Relaxed structures from a DFT study of these cases:
- interstitial Cl in Ta (Im-3m)
- off-center Cl on Ta's site in Ta (Im-3m)

They can include metastable forms and reference structures, such as a clean host or a free molecule. Learned potentials proposed many of the starting structures, and made any amorphous part.

A periodic cell (1 Cl and 216 Ta atoms), relaxed in r2SCAN:
217
Lattice="-9.9163 9.9163 9.9163 9.9163 -9.9163 9.9163 9.9163 9.9163 -9.9163" pbc="T T T"
Ta 11.569 8.21 -8.21
Ta 9.907 6.595 -6.595
Ta 13.231 6.595 -6.595
Ta 9.882 9.916 -6.599
Ta 8.268 4.961 -4.961
Ta 11.569 4.957 -4.957
Ta 14.87 4.961 -4.961
Ta 4.947 8.267 -4.942
Ta 8.255 8.268 -4.95
Ta 4.947 11.566 -4.942
Ta 8.255 11.565 -4.95
Ta 6.638 3.324 -3.324
Ta 9.924 3.312 -3.312
Ta 13.215 3.312 -3.312
Ta 16.5 3.324 -3.324
Ta 3.3 6.609 -3.297
Ta 6.611 6.616 -3.301
Ta 9.922 6.62 -3.307
Ta 3.3 9.916 -3.291
Ta 6.605 9.916 -3.294
Ta 3.3 13.224 -3.297
Ta 6.611 13.217 -3.301
Ta 5.066 1.717 -1.717
Ta 8.307 1.671 -1.671
Ta 11.569 1.658 -1.658
Ta 14.831 1.671 -1.671
Ta 18.072 1.717 -1.717
Ta 1.653 4.945 -1.65
Ta 11.569 4.974 -1.654
Ta 8.267 8.27 -1.655
Ta 8.267 11.563 -1.655
Ta 1.653 14.887 -1.65
Ta 4.967 4.967 -1.649
Ta 8.275 4.975 -1.65
Ta 1.653 8.258 -1.643
Ta 4.955 8.261 -1.646
Ta 1.653 11.575 -1.643
Ta 4.955 11.572 -1.646
Cl 1.653 0 0
Ta 3.885 0 0
Ta 6.73 0 0
Ta 9.928 0 0
Ta 13.21 0 0
Ta 16.408 0 0
Ta 19.253 0 0
Ta 3.339 3.317 0
Ta 6.66 3.334 0
Ta 9.932 3.325 0
Ta 13.206 3.325 0
Ta 16.478 3.334 0
Ta 0.002 6.604 0
Ta 3.303 6.604 0
Ta 6.617 6.623 0
Ta 9.922 6.625 0
Ta 0.001 9.916 0
Ta 3.305 9.916 0
Ta 6.611 9.916 0
Ta 0.002 13.228 0
Ta 3.303 13.228 0
Ta 6.617 13.21 0
Ta 4.967 4.967 1.649
Ta 8.275 4.975 1.65
Ta 1.653 8.258 1.643
Ta 4.955 8.261 1.646
Ta 1.653 11.575 1.643
Ta 4.955 11.572 1.646
Ta 5.066 -1.717 1.717
Ta 8.307 -1.671 1.671
Ta 11.569 -1.658 1.658
Ta 14.831 -1.671 1.671
Ta 18.072 -1.717 1.717
Ta 1.653 1.707 1.707
Ta 5.066 1.717 1.717
Ta 8.307 1.671 1.671
Ta 11.569 1.658 1.658
Ta 14.831 1.671 1.671
Ta 18.072 1.717 1.717
Ta 1.653 4.945 1.65
Ta 11.569 4.974 1.654
Ta 8.267 8.27 1.655
Ta 8.267 11.563 1.655
Ta 1.653 14.887 1.65
Ta 6.638 -3.324 3.324
Ta 9.924 -3.312 3.312
Ta 13.215 -3.312 3.312
Ta 16.5 -3.324 3.324
Ta 3.339 0 3.317
Ta 6.66 0 3.334
Ta 9.932 0 3.325
Ta 13.206 0 3.325
Ta 16.478 0 3.334
Ta -0.009 3.321 3.321
Ta 3.315 3.321 3.321
Ta 6.638 3.324 3.324
Ta 9.924 3.312 3.312
Ta 13.215 3.312 3.312
Ta 16.5 3.324 3.324
Ta 0.005 6.609 3.297
Ta 3.3 6.609 3.297
Ta 6.611 6.616 3.301
Ta 9.922 6.62 3.307
Ta 0.006 9.916 3.291
Ta 3.3 9.916 3.291
Ta 6.605 9.916 3.294
Ta 0.005 13.224 3.297
Ta 3.3 13.224 3.297
Ta 6.611 13.217 3.301
Ta 1.653 -1.65 4.945
Ta 1.653 1.65 4.945
Ta -4.95 8.268 4.95
Ta -1.642 8.267 4.942
Ta 1.653 8.262 4.942
Ta 4.947 8.267 4.942
Ta 8.255 8.268 4.95
Ta -4.95 11.565 4.95
Ta -1.642 11.566 4.942
Ta 1.653 11.571 4.942
Ta 4.947 11.566 4.942
Ta 8.255 11.565 4.95
Ta 8.268 -4.961 4.961
Ta 11.569 -4.957 4.957
Ta 14.87 -4.961 4.961
Ta 11.569 -1.654 4.974
Ta 4.967 -1.649 4.967
Ta 8.275 -1.65 4.975
Ta 4.967 1.649 4.967
Ta 8.275 1.65 4.975
Ta 11.569 1.654 4.974
Ta -1.648 4.956 4.956
Ta 1.653 4.96 4.96
Ta 4.954 4.956 4.956
Ta 8.268 4.961 4.961
Ta 11.569 4.957 4.957
Ta 14.87 4.961 4.961
Ta 9.907 -6.595 6.595
Ta 13.231 -6.595 6.595
Ta 3.3 -3.297 6.609
Ta 6.611 -3.301 6.616
Ta 9.922 -3.307 6.62
Ta 0.002 0 6.604
Ta 3.303 0 6.604
Ta 6.617 0 6.623
Ta 9.922 0 6.625
Ta 0.005 3.297 6.609
Ta 3.3 3.297 6.609
Ta 6.611 3.301 6.616
Ta 9.922 3.307 6.62
Ta -3.278 6.592 6.592
Ta 0.007 6.604 6.604
Ta 3.298 6.604 6.604
Ta 6.584 6.592 6.592
Ta 9.907 6.595 6.595
Ta 13.231 6.595 6.595
Ta -6.577 9.916 6.599
Ta -3.257 9.916 6.582
Ta 0.016 9.916 6.592
Ta 3.29 9.916 6.592
Ta 6.562 9.916 6.582
Ta 9.882 9.916 6.599
Ta 11.569 -8.21 8.21
Ta -4.85 8.199 8.199
Ta -1.609 8.245 8.245
Ta 4.914 8.245 8.245
Ta 8.156 8.199 8.199
Ta 11.569 8.21 8.21
Ta 4.947 -4.942 8.267
Ta 8.255 -4.95 8.268
Ta 8.267 -1.655 8.27
Ta 1.653 -1.643 8.258
Ta 4.955 -1.646 8.261
Ta 1.653 1.643 8.258
Ta 4.955 1.646 8.261
Ta 8.267 1.655 8.27
Ta -4.95 4.95 8.268
Ta -1.642 4.942 8.267
Ta 1.653 4.942 8.262
Ta 4.947 4.942 8.267
Ta 8.255 4.95 8.268
Ta 1.653 8.258 8.258
Ta 9.882 -6.599 9.916
Ta 3.3 -3.291 9.916
Ta 6.605 -3.294 9.916
Ta 0.001 0 9.916
Ta 3.305 0 9.916
Ta 6.611 0 9.916
Ta 0.006 3.291 9.916
Ta 3.3 3.291 9.916
Ta 6.605 3.294 9.916
Ta -6.577 6.599 9.916
Ta -3.257 6.582 9.916
Ta 0.016 6.592 9.916
Ta 3.29 6.592 9.916
Ta 6.562 6.582 9.916
Ta 9.882 6.599 9.916
Ta 4.947 -4.942 11.566
Ta 8.255 -4.95 11.565
Ta 8.267 -1.655 11.563
Ta 1.653 -1.643 11.575
Ta 4.955 -1.646 11.572
Ta 1.653 1.643 11.575
Ta 4.955 1.646 11.572
Ta 8.267 1.655 11.563
Ta -4.95 4.95 11.565
Ta -1.642 4.942 11.566
Ta 1.653 4.942 11.571
Ta 4.947 4.942 11.566
Ta 8.255 4.95 11.565
Ta 3.3 -3.297 13.224
Ta 6.611 -3.301 13.217
Ta 0.002 0 13.228
Ta 3.303 0 13.228
Ta 6.617 0 13.21
Ta 0.005 3.297 13.224
Ta 3.3 3.297 13.224
Ta 6.611 3.301 13.217
Ta 1.653 -1.65 14.887
Ta 1.653 1.65 14.887

A periodic cell (1 Cl and 215 Ta atoms), relaxed in r2SCAN:
216
Lattice="-9.9163 9.9163 9.9163 9.9163 -9.9163 9.9163 9.9163 9.9163 -9.9163" pbc="T T T"
Ta 8.225 11.584 -8.225
Ta 6.627 9.911 -6.627
Ta 6.6 13.227 -6.6
Ta 9.916 9.906 -6.539
Ta 4.963 8.268 -4.963
Ta 8.259 8.253 -4.96
Ta 11.573 8.253 -4.96
Ta 4.96 11.563 -4.96
Ta 8.256 11.573 -4.955
Ta 4.955 14.874 -4.955
Ta 6.611 3.302 -3.304
Ta 9.916 3.306 -3.304
Ta 13.221 3.302 -3.304
Ta 3.308 6.612 -3.308
Ta 6.614 6.613 -3.309
Ta 9.916 6.612 -3.306
Ta 3.306 9.916 -3.306
Ta 6.613 9.916 -3.304
Ta 9.916 9.911 -3.301
Ta 3.304 13.221 -3.304
Ta 3.297 16.528 -3.297
Ta 8.265 1.652 -1.653
Ta 11.567 1.652 -1.653
Ta 1.663 4.977 -1.663
Ta 8.264 4.959 -1.654
Ta 11.569 4.959 -1.654
Ta 1.654 8.267 -1.654
Ta 4.962 8.263 -1.655
Ta 8.265 8.264 -1.65
Ta 1.655 11.562 -1.655
Ta 4.959 11.57 -1.653
Ta 1.661 14.864 -1.661
Ta 4.96 4.958 -1.648
Ta 14.873 4.958 -1.648
Ta 4.953 14.878 -1.649
Ta 1.62 18.172 -1.62
Ta 9.916 0.001 0
Cl 0 0.903 0
Ta 3.308 3.303 0
Ta 6.615 3.304 0
Ta 9.916 3.309 0
Ta 13.217 3.304 0
Ta 16.525 3.303 0
Ta 0 3.441 0
Ta 0 6.626 0
Ta 3.31 6.617 0
Ta 6.614 6.613 0
Ta 9.916 6.607 0
Ta 0 9.918 0
Ta 3.312 9.915 0
Ta 6.608 9.917 0
Ta 0 13.2 0
Ta 3.305 13.218 0
Ta 0 16.439 0
Ta 3.286 16.537 0
Ta 4.96 4.958 1.648
Ta 14.873 4.958 1.648
Ta 4.953 14.878 1.649
Ta -1.62 18.172 1.62
Ta 1.62 18.172 1.62
Ta 8.266 -1.652 1.651
Ta 11.566 -1.652 1.651
Ta 1.691 1.668 1.691
Ta 4.961 1.656 1.66
Ta 8.265 1.652 1.653
Ta 11.567 1.652 1.653
Ta 14.872 1.656 1.66
Ta -1.663 4.977 1.663
Ta 1.663 4.977 1.663
Ta 8.264 4.959 1.654
Ta 11.569 4.959 1.654
Ta -1.654 8.267 1.654
Ta 1.654 8.267 1.654
Ta 4.962 8.263 1.655
Ta 8.265 8.264 1.65
Ta -1.655 11.562 1.655
Ta 1.655 11.562 1.655
Ta 4.959 11.57 1.653
Ta -1.661 14.864 1.661
Ta 1.661 14.864 1.661
Ta 6.607 -3.303 3.303
Ta 9.916 -3.303 3.302
Ta 13.225 -3.303 3.303
Ta 3.289 -0.006 3.289
Ta 6.612 -0.001 3.303
Ta 9.916 0 3.308
Ta 13.22 -0.001 3.303
Ta 0 3.303 3.308
Ta 3.316 3.311 3.316
Ta 6.611 3.302 3.304
Ta 9.916 3.306 3.304
Ta 13.221 3.302 3.304
Ta -3.308 6.612 3.308
Ta 0 6.617 3.31
Ta 3.308 6.612 3.308
Ta 6.614 6.613 3.309
Ta 9.916 6.612 3.306
Ta -3.306 9.916 3.306
Ta 0 9.915 3.312
Ta 3.306 9.916 3.306
Ta 6.613 9.916 3.304
Ta 9.916 9.911 3.301
Ta -3.304 13.221 3.304
Ta 0 13.218 3.305
Ta 3.304 13.221 3.304
Ta -3.297 16.528 3.297
Ta 0 16.537 3.286
Ta 3.297 16.528 3.297
Ta 8.261 -1.653 4.955
Ta 11.572 -1.653 4.955
Ta 4.953 -1.649 4.953
Ta 4.957 1.646 4.957
Ta 1.66 1.656 4.961
Ta 8.264 1.654 4.958
Ta 11.569 1.654 4.958
Ta -1.648 4.958 4.96
Ta 1.648 4.958 4.96
Ta 4.961 4.958 4.961
Ta 8.268 4.961 4.964
Ta 11.565 4.961 4.964
Ta -4.963 8.268 4.963
Ta -1.655 8.263 4.962
Ta 1.655 8.263 4.962
Ta 4.963 8.268 4.963
Ta 8.259 8.253 4.96
Ta 11.573 8.253 4.96
Ta -4.96 11.563 4.96
Ta -1.653 11.57 4.959
Ta 1.653 11.57 4.959
Ta 4.96 11.563 4.96
Ta 8.256 11.573 4.955
Ta -4.955 14.874 4.955
Ta -1.649 14.878 4.953
Ta 1.649 14.878 4.953
Ta 4.955 14.874 4.955
Ta 9.916 9.906 6.539
Ta 3.303 -3.303 6.607
Ta 6.609 -3.305 6.609
Ta 9.916 -3.299 6.606
Ta 3.303 -0.001 6.612
Ta 6.61 0 6.61
Ta 9.916 -0.001 6.604
Ta -3.304 3.302 6.611
Ta 0 3.304 6.615
Ta 3.304 3.302 6.611
Ta 6.612 3.304 6.612
Ta 9.916 3.301 6.611
Ta -3.309 6.613 6.614
Ta 0 6.613 6.614
Ta 3.309 6.613 6.614
Ta 6.62 6.612 6.62
Ta 9.916 6.621 6.63
Ta -6.627 9.911 6.627
Ta -3.304 9.916 6.613
Ta 0 9.917 6.608
Ta 3.304 9.916 6.613
Ta 6.627 9.911 6.627
Ta -6.6 13.227 6.6
Ta 6.6 13.227 6.6
Ta -8.225 11.584 8.225
Ta 8.225 11.584 8.225
Ta 8.254 -4.939 8.254
Ta 1.651 -1.652 8.266
Ta 4.955 -1.653 8.261
Ta 8.262 -1.649 8.262
Ta 8.261 1.646 8.261
Ta -1.653 1.652 8.265
Ta 1.653 1.652 8.265
Ta 4.958 1.654 8.264
Ta 8.256 4.947 8.256
Ta -1.654 4.959 8.264
Ta 1.654 4.959 8.264
Ta 4.964 4.961 8.268
Ta -4.96 8.253 8.259
Ta -1.65 8.264 8.265
Ta 1.65 8.264 8.265
Ta 4.96 8.253 8.259
Ta 8.297 8.256 8.297
Ta -4.955 11.573 8.256
Ta 4.955 11.573 8.256
Ta 3.302 -3.303 9.916
Ta 6.606 -3.299 9.916
Ta 0 0.001 9.916
Ta 3.308 0 9.916
Ta 6.604 -0.001 9.916
Ta -3.304 3.306 9.916
Ta 0 3.309 9.916
Ta 3.304 3.306 9.916
Ta 6.611 3.301 9.916
Ta -3.306 6.612 9.916
Ta 0 6.607 9.916
Ta 3.306 6.612 9.916
Ta 6.63 6.621 9.916
Ta -6.539 9.906 9.916
Ta -3.301 9.911 9.916
Ta 3.301 9.911 9.916
Ta 6.539 9.906 9.916
Ta 1.651 -1.652 11.566
Ta 4.955 -1.653 11.572
Ta -1.653 1.652 11.567
Ta 1.653 1.652 11.567
Ta 4.958 1.654 11.569
Ta -1.654 4.959 11.569
Ta 1.654 4.959 11.569
Ta 4.964 4.961 11.565
Ta -4.96 8.253 11.573
Ta 4.96 8.253 11.573
Ta 3.303 -3.303 13.225
Ta 3.303 -0.001 13.22
Ta -3.304 3.302 13.221
Ta 0 3.304 13.217
Ta 3.304 3.302 13.221
Ta 1.66 1.656 14.872
Ta -1.648 4.958 14.873
Ta 1.648 4.958 14.873
Ta 0 3.303 16.525
